Relaxed surfaces of BaSr3Be4F16 (P-4)

Miller indices refer to the conventional cell with roughly a = 5.0 Å, c = 12.1 Å. A slab's termination, or an adsorbate's site, needn't be the most stable one. Unless it was free, the lattice is the bulk crystal's, which may come from another functional.

A (001) slab (1 Ba, 4 Be, 16 F and 3 Sr atoms), relaxed in r2SCAN with the first 10 atoms held:
24
Lattice="5.0151 0 0 0 5.0151 0 0 0 26.5083" pbc="T T F"
Sr 0 0 11.66
Be 2.508 2.508 11.66
F 3.03 1.304 12.511
F 1.985 3.711 12.511
F 0.527 1.291 13.747
F 4.488 3.724 13.747
Sr 2.508 0 14.629
Be 0 2.508 14.57
F 3.816 2.007 15.421
F 1.199 3.008 15.421
F 1.847 1.134 7.905
F 3.169 3.881 7.905
Be 2.508 0 8.712
Sr 0 2.508 8.732
F 3.695 0.607 9.573
F 1.321 4.408 9.573
F 1.299 1.97 10.821
F 3.716 3.045 10.821
F 1.223 0.437 16.76
F 3.792 4.578 16.76
Be 0 0 17.638
Ba 2.508 2.508 17.727
F 4.586 1.186 18.506
F 0.429 3.83 18.506

A (001) slab (1 Ba, 4 Be, 16 F and 3 Sr atoms), relaxed in r2SCAN with the first 10 atoms held:
24
Lattice="5.0151 0 0 0 5.0151 0 0 0 26.6726" pbc="T T F"
Sr 2.508 0 11.719
Be 0 2.508 11.661
F 3.816 2.007 12.511
F 1.199 3.008 12.511
F 1.214 0.373 13.911
F 3.801 4.642 13.911
Be 0 0 14.805
Ba 2.508 2.508 14.805
F 4.642 1.214 15.699
F 0.373 3.801 15.699
F 1.373 1.853 7.945
F 3.642 3.162 7.945
Sr 0 0 8.76
Be 2.508 2.508 8.756
F 3.113 1.317 9.616
F 1.902 3.698 9.616
F 0.542 1.287 10.842
F 4.473 3.728 10.842
F 1.928 1.182 17.104
F 3.087 3.833 17.104
Sr 0 2.508 17.872
Be 2.508 0 17.977
F 3.662 0.66 18.756
F 1.353 4.355 18.756
